Relaxed surfaces of FN5Sc6 (C2/m)

Miller indices refer to the conventional cell with roughly a = 5.5 Å, b = 9.5 Å, c = 5.5 Å, beta = 109.5°. A slab's termination, or an adsorbate's site, needn't be the most stable one. Unless it was free, the lattice is the bulk crystal's, which may come from another functional.

A (131) slab with F4Sc10 beyond the crystal's formula (F8N20Sc34), relaxed in r2SCAN:
62
Lattice="7.1358 0 0 2.8544 8.5879 0 0 0 30.7004" pbc="T T F"
F 5.556 0.607 8.481
F 6.361 4.863 9.702
Sc 7.249 7.735 9.708
Sc 0.128 0.142 9.784
Sc 5.413 2.455 9.751
Sc 1.415 4.129 9.791
Sc 4.327 5.708 9.795
Sc 2.157 6.482 11.734
N 5.626 2.845 11.914
N 8.539 4.258 11.867
N 4.311 5.721 11.924
N 7.146 7.201 11.858
N 0.104 0.043 11.973
Sc 7.743 2.174 12.004
Sc 3.565 3.676 12.01
Sc 6.447 5.031 11.988
Sc 4.979 7.809 12.006
Sc 5.113 0.659 12.085
F 2.826 1.465 12.222
Sc 5.686 2.875 14.102
Sc 0.053 0.131 14.223
N 5.009 0.725 14.245
N 7.844 2.173 14.239
N 3.57 3.604 14.22
Sc 8.514 4.192 14.224
N 6.453 5.017 14.208
Sc 4.4 5.673 14.215
F 2.148 6.44 14.2
Sc 7.064 7.198 14.195
N 5.007 7.868 14.189
Sc 2.892 1.465 14.365
Sc 4.984 7.858 16.335
N 0.013 0.01 16.456
Sc 4.969 0.605 16.477
N 2.87 1.455 16.511
Sc 0.812 2.126 16.506
F 5.728 2.884 16.501
Sc 3.476 3.651 16.486
N 8.559 4.306 16.493
Sc 6.498 5.131 16.477
N 4.306 5.72 16.48
N 7.168 7.15 16.461
Sc 2.19 6.449 16.598
F 5.05 7.859 18.478
Sc 7.045 0.077 18.615
N 4.918 0.693 18.727
Sc 2.897 1.514 18.694
Sc 1.429 4.292 18.712
Sc 4.311 5.648 18.69
Sc 7.269 7.149 18.696
N 0.731 2.123 18.842
N 3.565 3.603 18.776
N 6.473 5.066 18.834
N 2.25 6.479 18.786
Sc 5.719 2.842 18.967
Sc 4.894 0.593 20.916
Sc 3.549 3.616 20.905
Sc 6.461 5.195 20.909
Sc 2.463 6.869 20.949
Sc 0.627 1.588 20.993
F 1.516 4.461 20.998
F 6.602 0.129 22.22

A (131) slab with F4Sc12 beyond the crystal's formula (F8N20Sc36), relaxed in r2SCAN:
64
Lattice="7.1358 0 0 2.8544 8.5879 0 0 0 30.7004" pbc="T T F"
F 1.282 0.66 8.058
Sc 2.742 1.382 9.237
Sc 0.136 0.094 9.719
F 6.437 4.993 9.658
Sc 5.584 2.807 9.819
Sc 4.245 5.727 9.796
Sc 7.178 7.24 9.842
Sc 1.496 4.232 9.855
Sc 2.169 6.451 11.818
N 0.036 0.029 11.945
N 5.659 2.864 11.926
N 7.15 7.189 11.929
Sc 5.096 0.678 11.991
Sc 7.795 2.166 11.951
Sc 3.569 3.681 12.023
N 1.431 4.27 11.958
Sc 6.451 5.027 12.024
N 4.307 5.727 11.955
Sc 4.948 7.814 11.972
F 2.867 1.439 12.219
Sc 5.701 2.86 14.096
Sc 7.18 0.137 14.216
N 5.012 0.726 14.218
N 7.852 2.159 14.233
N 3.585 3.59 14.233
Sc 8.516 4.183 14.227
N 6.45 5.014 14.223
Sc 4.401 5.673 14.218
F 2.147 6.453 14.217
Sc 7.055 7.214 14.186
N 4.998 7.882 14.191
Sc 2.898 1.461 14.363
Sc 4.979 7.863 16.338
N 0.009 0.009 16.483
Sc 4.978 0.599 16.485
N 2.878 1.441 16.51
Sc 0.821 2.11 16.514
F 5.73 2.871 16.483
Sc 3.475 3.65 16.482
N 8.562 4.31 16.478
Sc 6.496 5.141 16.474
N 4.291 5.733 16.468
N 7.16 7.164 16.467
Sc 2.175 6.463 16.605
F 5.01 7.885 18.481
Sc 7.062 0.058 18.71
Sc 2.928 1.509 18.728
N 3.569 3.596 18.746
Sc 8.561 4.297 18.677
N 6.445 5.054 18.743
Sc 4.307 5.643 18.678
Sc 7.217 7.158 18.749
N 4.985 0.707 18.756
N 0.726 2.135 18.771
N 2.217 6.46 18.774
Sc 5.707 2.873 18.882
Sc 6.38 5.092 20.846
Sc 0.699 2.084 20.858
Sc 3.631 3.597 20.904
Sc 2.293 6.516 20.882
Sc 4.886 0.642 20.982
F 1.439 4.33 21.043
Sc 5.134 7.942 21.463
F 3.739 0.076 22.642

A (131) slab with F4N2Sc12 beyond the crystal's formula (F7N17Sc30), relaxed in r2SCAN:
54
Lattice="7.1358 0 0 2.8544 8.5879 0 0 0 28.4432" pbc="T T F"
F 1.145 0.592 8.025
Sc 2.637 1.37 9.113
F 6.459 5.099 9.65
Sc 2.927 8.529 9.696
Sc 5.566 2.771 9.794
Sc 1.511 4.356 9.816
Sc 4.192 5.753 9.783
N 2.143 6.44 9.751
Sc 7.248 7.216 9.826
Sc 7.79 2.157 11.921
N 5.664 2.866 11.885
N 1.439 4.295 11.937
Sc 2.169 6.465 11.895
N 7.148 7.188 11.928
Sc 5.096 0.681 12.005
Sc 3.571 3.667 12.03
Sc 6.44 5.025 12.039
N 4.291 5.741 11.951
Sc 4.963 7.823 12.018
N 2.892 8.581 11.963
F 2.853 1.426 12.222
Sc 5.709 2.86 14.08
Sc 0.067 0.139 14.228
N 5.014 0.715 14.215
N 0.725 2.156 14.222
N 3.572 3.596 14.229
Sc 8.519 4.172 14.216
N 6.448 5.021 14.214
Sc 4.397 5.685 14.229
F 2.152 6.45 14.222
Sc 7.043 7.214 14.214
N 4.992 7.878 14.229
Sc 2.877 1.451 14.363
F 5.733 2.885 16.221
Sc 5.015 0.644 16.414
Sc 3.49 3.63 16.438
Sc 6.477 5.076 16.425
Sc 5 7.874 16.404
N 0.012 0.017 16.506
Sc 0.796 2.154 16.522
N 8.548 4.318 16.48
N 4.292 5.711 16.515
Sc 9.271 6.434 16.548
N 7.15 7.158 16.492
N 2.922 1.445 16.558
Sc 3.02 1.54 18.649
Sc 4.192 5.683 18.617
Sc 9.929 8.543 18.627
Sc 8.513 4.37 18.747
N 2.161 6.46 18.692
Sc 7.248 7.146 18.66
F 4.981 7.8 18.793
Sc 5.949 2.941 19.331
F 7.441 3.719 20.418

A (131) slab with F2 beyond the crystal's formula (F7N25Sc30), relaxed in r2SCAN:
62
Lattice="7.1358 0 0 2.8544 8.5879 0 0 0 28.4432" pbc="T T F"
F 7.097 0.049 7.601
Sc 0.036 0.019 9.5
Sc 2.814 1.412 9.619
N 3.582 3.567 9.732
F 6.417 5.016 9.658
N 4.919 0.748 9.801
N 0.752 2.186 9.771
Sc 5.63 2.719 9.803
Sc 1.558 4.217 9.811
Sc 4.162 5.793 9.763
N 2.13 6.397 9.756
Sc 7.163 7.319 9.81
N 5.043 7.879 9.754
F 2.843 1.438 11.909
Sc 7.754 2.169 11.943
N 5.696 2.862 11.922
N 1.442 4.29 11.944
N 4.286 5.735 11.923
Sc 9.266 6.461 11.859
N 7.148 7.171 11.941
Sc 5.136 0.648 12.012
Sc 3.621 3.709 11.994
Sc 4.927 7.778 11.974
N 2.872 8.581 11.997
Sc 6.458 5.032 12.063
Sc 5.694 2.862 14.106
Sc 0.061 0.144 14.244
N 5.007 0.72 14.227
N 0.725 2.156 14.222
N 3.579 3.591 14.217
Sc 1.39 4.168 14.199
N 6.454 5.018 14.23
Sc 4.408 5.677 14.24
F 2.152 6.45 14.222
Sc 7.032 7.222 14.203
N 4.986 7.881 14.213
Sc 2.892 1.449 14.337
Sc 4.964 0.602 16.449
Sc 3.45 3.664 16.432
N 8.568 4.318 16.446
Sc 4.982 7.867 16.38
N 0.008 0.021 16.499
N 2.89 1.449 16.521
Sc 0.832 2.142 16.5
F 5.743 2.873 16.534
Sc 6.513 5.121 16.469
N 4.292 5.728 16.502
N 7.154 7.164 16.521
Sc 2.174 6.438 16.584
Sc 7.028 0.094 18.632
Sc 2.956 1.592 18.64
N 3.667 3.563 18.642
Sc 4.277 5.58 18.634
N 5.004 0.744 18.711
N 7.834 2.126 18.672
N 6.398 5.02 18.689
N 2.175 6.503 18.687
Sc 7.278 7.106 18.68
Sc 5.772 2.899 18.824
F 5.024 7.883 18.785
Sc 8.55 4.292 18.943
F 1.489 4.262 20.842

A (131) slab with F3N3Sc6 beyond the crystal's formula (F7N23Sc30), relaxed in r2SCAN:
60
Lattice="7.1358 0 0 2.8544 8.5879 0 0 0 28.4432" pbc="T T F"
F 1.607 0.421 8.058
Sc 2.748 1.481 9.384
F 6.414 5.004 9.635
Sc 0.058 0.103 9.668
N 4.955 0.726 9.71
N 3.549 3.563 9.699
N 2.152 6.439 9.715
N 7.832 2.243 9.808
Sc 5.632 2.735 9.822
Sc 1.499 4.237 9.85
Sc 4.125 5.648 9.782
Sc 7.289 7.284 9.8
N 0.034 0.007 11.937
N 5.683 2.863 11.931
N 4.287 5.722 11.935
Sc 2.153 6.464 11.87
N 7.155 7.175 11.923
Sc 5.107 0.661 11.996
F 2.867 1.473 12.025
Sc 7.765 2.178 11.958
Sc 3.599 3.684 12.016
N 1.436 4.301 11.965
Sc 4.953 7.78 12.017
Sc 6.451 5.04 12.071
Sc 5.694 2.857 14.113
Sc 0.057 0.136 14.225
N 5.007 0.717 14.209
N 0.725 2.156 14.222
N 3.579 3.594 14.234
Sc 1.393 4.175 14.219
N 6.455 5.02 14.236
Sc 4.396 5.679 14.24
F 2.152 6.45 14.222
Sc 7.044 7.22 14.203
N 4.985 7.879 14.207
Sc 2.892 1.454 14.33
Sc 4.987 0.627 16.427
F 5.719 2.838 16.418
Sc 3.479 3.65 16.448
Sc 6.487 5.119 16.426
Sc 4.99 7.859 16.372
N 0.014 0.011 16.478
N 2.903 1.449 16.512
Sc 0.821 2.133 16.485
N 8.552 4.305 16.507
N 4.286 5.724 16.52
N 7.153 7.177 16.508
Sc 2.152 6.435 16.573
Sc 7.087 0.075 18.593
Sc 2.954 1.577 18.621
N 0.754 2.069 18.635
Sc 4.152 5.615 18.643
N 5.037 0.749 18.744
N 3.631 3.585 18.734
N 2.153 6.46 18.728
Sc 7.315 7.251 18.661
Sc 8.528 4.208 18.775
F 5.027 7.895 18.808
Sc 5.838 2.83 19.059
F 6.979 3.89 20.385

A (131) slab with F4N2Sc6 beyond the crystal's formula (F12N42Sc54), relaxed in r2SCAN:
108
Lattice="9.0499 0 0 -4.5014 13.5432 0 0 0 26.2325" pbc="T T F"
Sc 7.043 0.144 7.505
N 4.566 13.348 7.501
Sc -2.439 13.417 7.5
F 6.777 2.119 7.604
F 4.556 9.205 7.587
Sc 4.506 11.219 7.576
N 2.279 0.041 9.598
N 6.779 0.046 9.616
Sc 0.009 0.052 9.61
Sc 4.536 0.22 9.697
Sc 6.832 2.325 9.734
F 2.266 4.518 9.716
Sc 6.784 6.784 9.686
Sc 4.563 8.92 9.694
Sc 2.333 11.24 9.73
N 4.533 11.242 9.699
N 0.041 2.313 9.85
N 4.5 2.337 9.81
N 6.803 4.579 9.849
N 0.005 6.737 9.774
N 4.547 6.72 9.785
Sc 2.282 6.885 9.81
Sc -0.018 8.86 9.827
N -2.212 8.959 9.788
N 2.221 8.986 9.773
Sc -2.326 11.207 9.753
F 0.001 11.19 9.776
Sc 2.225 2.218 9.856
Sc -0.14 4.544 9.878
Sc 4.69 4.54 9.873
N 4.525 0.01 11.917
Sc 6.66 0.027 11.935
Sc 4.524 2.277 11.909
Sc 2.275 9.05 11.88
Sc 4.521 11.145 11.942
N -2.255 11.306 11.922
N 2.284 11.297 11.917
N 6.796 2.244 12.017
N 2.262 2.254 11.996
Sc 0.009 2.371 12.015
N 0 4.538 12.002
N 4.548 4.518 12.014
F -2.249 6.771 11.961
Sc 0.149 6.762 12.038
N 2.278 6.767 11.975
Sc 4.412 6.78 12.014
N 0.008 9.009 11.967
N 4.536 9 11.974
Sc -2.251 9.134 11.968
Sc 0.033 11.269 12.04
Sc -2.106 13.54 11.967
F 4.543 13.534 11.95
Sc 6.773 4.377 12.091
Sc 2.299 4.491 12.143
Sc -2.267 11.307 14.089
Sc 2.308 11.421 14.142
N 2.271 0.001 14.236
N 6.787 0.011 14.215
Sc -0.001 4.529 14.192
Sc -0.118 9.036 14.194
Sc 4.67 9.018 14.219
N 0.032 11.259 14.23
N 4.533 11.28 14.219
Sc 0.022 13.427 14.217
N 0.008 2.244 14.316
Sc 6.922 2.227 14.297
Sc 2.138 2.257 14.266
F 4.539 2.264 14.282
N 2.286 4.492 14.31
N 6.798 4.501 14.315
Sc 4.56 4.653 14.291
Sc 2.282 6.664 14.265
N 0.023 6.789 14.265
N 4.545 6.798 14.259
N -2.246 9.03 14.258
F 2.28 9.027 14.271
Sc -4.492 13.521 14.323
Sc 6.806 6.747 14.353
Sc 2.307 0.036 16.377
N 2.243 6.839 16.444
Sc 0.049 6.938 16.405
Sc -2.251 8.913 16.423
N 4.535 9.078 16.447
N 2.278 11.219 16.383
Sc 0.171 11.254 16.354
Sc 4.391 11.258 16.36
N -4.469 13.461 16.423
N -0.01 13.485 16.383
Sc -0.003 2.034 16.535
F 0.03 4.608 16.456
Sc 2.357 4.591 16.48
N 4.549 4.556 16.533
Sc 6.748 4.558 16.503
N -2.19 6.811 16.46
Sc 4.518 6.877 16.539
Sc 2.297 9.014 16.547
N 0.027 9.06 16.458
F -2.235 11.28 16.517
Sc 2.25 13.473 16.498
N 2.254 2.214 16.634
Sc 4.524 2.202 16.622
N 6.804 2.208 16.617
F 6.806 0.135 18.628
F 4.525 6.593 18.646
Sc 6.539 2.111 18.727
Sc 2.471 2.38 18.732
N 4.515 2.45 18.731
Sc 4.575 4.578 18.657

A (131) slab with F3NSc6 beyond the crystal's formula (F7N21Sc30), relaxed in r2SCAN:
58
Lattice="7.1358 0 0 2.8544 8.5879 0 0 0 28.4432" pbc="T T F"
F 1.059 0.877 7.996
Sc 2.726 1.115 9.169
N 4.898 0.736 9.691
F 6.443 5.068 9.654
N 2.151 6.456 9.732
Sc 2.873 8.547 9.677
Sc 5.545 2.706 9.771
Sc 1.547 4.349 9.815
Sc 4.229 5.865 9.782
N 5.062 7.798 9.782
Sc 7.2 7.252 9.852
N 0.025 0.016 11.932
N 5.654 2.864 11.888
N 1.445 4.291 11.933
Sc 2.156 6.456 11.889
Sc 5.107 0.672 11.991
Sc 7.794 2.179 11.954
Sc 3.576 3.69 12.045
Sc 6.454 5.009 12.044
N 4.295 5.743 11.961
N 7.157 7.171 11.961
Sc 4.955 7.801 11.997
F 2.891 1.399 12.141
Sc 5.707 2.86 14.09
Sc 0.07 0.138 14.227
N 5.014 0.711 14.219
N 0.725 2.156 14.222
N 3.572 3.6 14.224
Sc 8.516 4.173 14.216
N 6.448 5.018 14.218
Sc 4.401 5.683 14.232
F 2.152 6.45 14.222
Sc 7.039 7.216 14.211
N 4.992 7.881 14.225
Sc 2.879 1.451 14.353
F 5.695 2.912 16.302
Sc 5.01 0.621 16.398
Sc 6.486 5.098 16.447
Sc 4.986 7.89 16.399
N 7.141 0.02 16.51
Sc 0.792 2.133 16.489
Sc 3.479 3.64 16.452
N 8.561 4.296 16.511
N 4.284 5.728 16.482
N 7.145 7.156 16.482
N 2.932 1.447 16.555
Sc 2.148 6.443 16.554
Sc 4.241 5.647 18.591
Sc 9.893 8.55 18.628
Sc 3.041 1.605 18.672
N 6.378 5.101 18.662
N 2.154 6.443 18.711
Sc 7.211 7.034 18.661
N 3.688 3.575 18.752
Sc 8.567 4.353 18.766
F 4.997 7.831 18.789
Sc 5.86 3.196 19.275
F 7.527 3.435 20.447

A (131) slab with F6Sc6 beyond the crystal's formula (F14N40Sc54), relaxed in r2SCAN:
108
Lattice="9.596 0 0 -3.2284 12.7724 0 0 0 30.7004" pbc="T T F"
F 7.979 0.039 8.321
Sc 9.471 0.021 9.739
F 1.588 11.408 9.726
Sc 3.283 12.689 9.724
Sc 0.004 12.768 9.828
F 8.045 4.9 9.877
Sc 7.995 4.764 11.765
N 3.212 0.001 11.871
Sc 7.985 1.696 11.862
Sc 1.586 7.989 11.908
N 3.165 12.768 11.934
N 6.363 12.75 11.929
Sc 1.46 1.571 12.004
Sc 4.933 1.579 12.009
F 3.205 3.227 12.004
N 6.373 3.192 12.045
Sc 4.904 4.872 12.014
N 3.17 6.365 12.002
N 6.346 6.416 12.022
N -0.021 9.502 12
N 3.173 9.502 12.027
F 6.38 9.529 11.991
Sc 1.594 11.069 11.995
Sc -1.56 11.168 11.962
Sc 4.698 11.231 12.026
N 0.007 3.174 12.053
Sc 1.498 4.904 12.068
N 0.048 6.421 12.07
Sc -1.485 7.865 12.051
Sc 4.653 7.892 12.072
Sc 3.204 0.011 14.059
Sc 6.407 6.385 14.117
N 1.603 1.577 14.194
N 4.8 1.574 14.201
F 7.992 1.569 14.207
Sc 0.066 3.248 14.221
Sc 6.334 3.286 14.233
N 1.593 4.791 14.197
N 4.799 4.78 14.192
N -1.61 7.959 14.197
F 1.595 7.969 14.189
N 4.771 7.967 14.213
Sc 3.266 9.648 14.214
Sc -0.101 9.677 14.205
N 1.564 11.148 14.21
N -1.62 11.165 14.184
N 4.782 11.186 14.197
Sc -3.127 12.67 14.204
Sc 3.062 12.69 14.227
Sc 3.189 3.134 14.334
N 7.971 4.776 14.277
Sc -0.134 6.273 14.266
Sc 3.276 6.27 14.255
Sc 6.373 9.544 14.309
Sc 1.596 4.792 16.391
Sc -1.492 8.063 16.434
Sc 4.693 8.066 16.445
N -0.002 9.56 16.423
Sc 4.78 11.202 16.367
Sc 4.907 1.646 16.474
Sc 1.5 1.667 16.497
N -0.007 3.171 16.517
N 3.188 3.15 16.504
N 6.405 3.188 16.49
Sc 4.704 4.688 16.487
Sc 8.07 4.659 16.496
N -0.016 6.377 16.503
N 3.198 6.369 16.488
F 6.375 6.367 16.512
N 6.376 9.545 16.503
N 3.171 9.556 16.509
Sc -1.693 11.088 16.479
Sc 1.636 11.05 16.467
F -0.023 12.767 16.493
N 3.17 12.762 16.499
N 6.366 12.759 16.506
Sc 7.994 1.553 16.641
Sc 1.563 7.951 16.584
Sc 3.316 6.444 18.629
Sc -0.142 6.471 18.649
N -1.674 7.915 18.63
Sc 6.471 9.432 18.632
N -1.634 11.162 18.648
Sc 3.271 3.105 18.675
Sc -0.067 3.168 18.739
Sc 6.376 3.268 18.705
F 1.589 4.807 18.709
N 4.797 4.834 18.674
N 7.99 4.834 18.701
N 1.623 7.92 18.679
N 4.799 7.971 18.698
Sc 3.066 9.464 18.687
N 1.596 11.144 18.655
F 4.765 11.109 18.696
Sc -3.087 12.765 18.696
Sc 3.037 12.757 18.691
N 1.606 1.586 18.772
N 4.804 1.568 18.766
N 7.986 1.562 18.83
Sc 6.383 6.348 18.792
Sc -0.015 12.64 18.838
Sc -0.025 9.572 18.936
F -0.076 9.436 20.824
Sc 7.965 1.568 20.872
Sc 1.726 1.542 20.961
Sc 4.687 1.647 20.976
F 6.382 2.928 20.974
F 3.219 1.524 22.38
